Relaxed structures: Fm-3m ScS(100) on Fm-3m Ir(100)

5 cells of ScS(100) on 9 of Ir(100), with [031] along [011]; the film is strained by −1.2% and −1.2% in the plane and +0.5% along its normal. The learned potential PET-MAD placed the film on the substrate, for up to three pairs of terminations. DFT then relaxed up to 6 Å on each side of the interface, with the rest of the substrate held and the rest of the film rigid, and the same atoms of each slab alone.

The interface (63 Ir, 25 S and 25 Sc atoms), relaxed in r2SCAN+rVV10:
113
Lattice="8.1302 0 0 0 8.1302 0 0 0 38.4" pbc="T T F"
Ir 0.005 2.704 6.714
Ir 2.715 2.704 6.714
Ir 5.425 2.704 6.714
Ir 0.005 5.414 6.714
Ir 2.715 5.414 6.714
Ir 5.425 5.414 6.714
Ir 0.005 8.124 6.714
Ir 2.715 8.124 6.714
Ir 5.425 8.124 6.714
Ir 1.358 1.351 8.539
Ir 4.068 1.351 8.539
Ir 6.778 1.351 8.539
Ir 1.358 4.062 8.539
Ir 4.068 4.062 8.539
Ir 6.778 4.062 8.539
Ir 1.358 6.772 8.539
Ir 4.068 6.772 8.539
Ir 6.778 6.772 8.539
Ir 0.001 2.709 10.467
Ir 2.711 2.709 10.467
Ir 5.421 2.709 10.467
Ir 0.001 5.419 10.467
Ir 2.711 5.419 10.467
Ir 5.421 5.419 10.467
Ir 0.001 8.129 10.467
Ir 2.711 8.129 10.467
Ir 5.421 8.129 10.467
Ir 1.355 1.355 12.398
Ir 4.065 1.355 12.398
Ir 6.775 1.355 12.398
Ir 1.355 4.065 12.398
Ir 4.065 4.065 12.398
Ir 6.775 4.065 12.398
Ir 1.355 6.775 12.398
Ir 4.065 6.775 12.398
Ir 6.775 6.775 12.398
Ir 0.004 0.004 14.322
Ir 5.421 0 14.31
Ir 0.002 2.706 14.322
Ir 2.714 2.711 14.322
Ir 5.416 2.714 14.322
Ir 2.709 5.424 14.322
Ir 5.425 5.416 14.322
Ir 8.126 5.418 14.322
Ir 2.706 8.125 14.322
Ir 4.065 1.341 16.255
Ir 1.36 1.366 16.27
Ir 6.761 1.356 16.256
Ir 1.356 4.065 16.266
Ir 4.053 4.071 16.27
Ir 6.787 4.059 16.27
Ir 1.349 6.763 16.27
Ir 4.079 6.774 16.255
Ir 6.777 6.788 16.256
Ir 5.419 0 18.138
Ir 8.122 0.001 18.099
Ir 2.692 2.693 18.13
Ir 5.419 2.702 18.1
Ir 8.114 2.729 18.131
Ir 0.021 5.437 18.132
Ir 2.728 5.4 18.131
Ir 5.421 5.428 18.098
Ir 2.717 8.129 18.098
Sc 1.373 4.052 20.238
Sc 3.031 0.916 20.455
Sc 6.375 2.404 20.451
Sc 4.525 5.69 20.465
Sc 7.875 7.196 20.46
S 5.45 8.115 21.328
S 0.611 1.579 21.373
S 3.854 3.277 21.374
S 7.039 4.826 21.373
S 2.16 6.525 21.373
Sc 0.573 1.613 23.89
Sc 3.822 3.241 23.891
Sc 7.075 4.862 23.89
Sc 2.194 6.491 23.891
Sc 5.449 8.117 23.884
S 3.014 0.801 23.957
S 6.263 2.421 23.957
S 1.383 4.052 23.968
S 4.634 5.682 23.956
S 7.883 7.303 23.956
Sc 3.009 0.8 26.579
S 0.57 1.613 26.579
Sc 6.261 2.426 26.579
S 3.822 3.239 26.579
Sc 1.383 4.052 26.579
S 7.074 4.865 26.579
Sc 4.635 5.678 26.579
S 2.196 6.491 26.579
Sc 7.887 7.304 26.579
S 5.448 8.117 26.579
S 3.008 0.794 29.126
S 6.26 2.42 29.126
S 1.382 4.046 29.126
S 4.634 5.672 29.126
S 7.886 7.298 29.126
Sc 0.571 1.607 29.216
Sc 3.823 3.233 29.216
Sc 7.075 4.859 29.216
Sc 2.197 6.486 29.216
Sc 5.449 8.112 29.216
Sc 3.01 0.795 31.592
Sc 6.262 2.421 31.592
Sc 1.384 4.047 31.592
Sc 4.636 5.673 31.592
Sc 7.888 7.299 31.592
S 0.57 1.607 31.917
S 3.822 3.234 31.917
S 7.074 4.86 31.917
S 2.196 6.486 31.917
S 5.448 8.112 31.917

The strained slab of Fm-3m ScS(100) alone (25 S and 25 Sc atoms), relaxed in r2SCAN+rVV10:
50
Lattice="8.1302 0 0 0 8.1302 0 0 0 24" pbc="T T F"
S 0.562 1.619 6.624
S 3.814 3.245 6.624
S 7.066 4.871 6.624
S 2.188 6.497 6.624
S 5.44 8.123 6.624
Sc 3.001 0.806 6.97
Sc 6.253 2.432 6.97
Sc 1.375 4.058 6.97
Sc 4.627 5.684 6.97
Sc 7.879 7.31 6.97
Sc 0.561 1.619 9.31
Sc 3.814 3.245 9.31
Sc 7.066 4.872 9.31
Sc 2.188 6.497 9.31
Sc 5.44 8.124 9.31
S 3.001 0.806 9.444
S 6.253 2.433 9.444
S 1.375 4.059 9.444
S 4.627 5.685 9.444
S 7.879 7.311 9.444
Sc 3.001 0.809 12.005
S 0.561 1.623 12.005
Sc 6.253 2.436 12.005
S 3.813 3.249 12.005
Sc 1.375 4.062 12.005
S 7.066 4.875 12.005
Sc 4.627 5.688 12.005
S 2.188 6.501 12.005
Sc 7.879 7.314 12.005
S 5.44 8.127 12.005
S 2.999 0.804 14.552
Sc 0.562 1.617 14.642
S 6.251 2.43 14.552
Sc 3.814 3.243 14.642
S 1.373 4.056 14.552
Sc 7.066 4.869 14.642
S 4.625 5.682 14.552
Sc 2.188 6.495 14.642
S 7.877 7.308 14.552
Sc 5.44 8.121 14.642
Sc 3.001 0.805 17.018
Sc 6.253 2.431 17.018
Sc 1.375 4.057 17.018
Sc 4.627 5.683 17.018
Sc 7.879 7.309 17.018
S 0.561 1.617 17.343
S 3.813 3.243 17.343
S 7.066 4.869 17.343
S 2.188 6.495 17.343
S 5.44 8.121 17.343
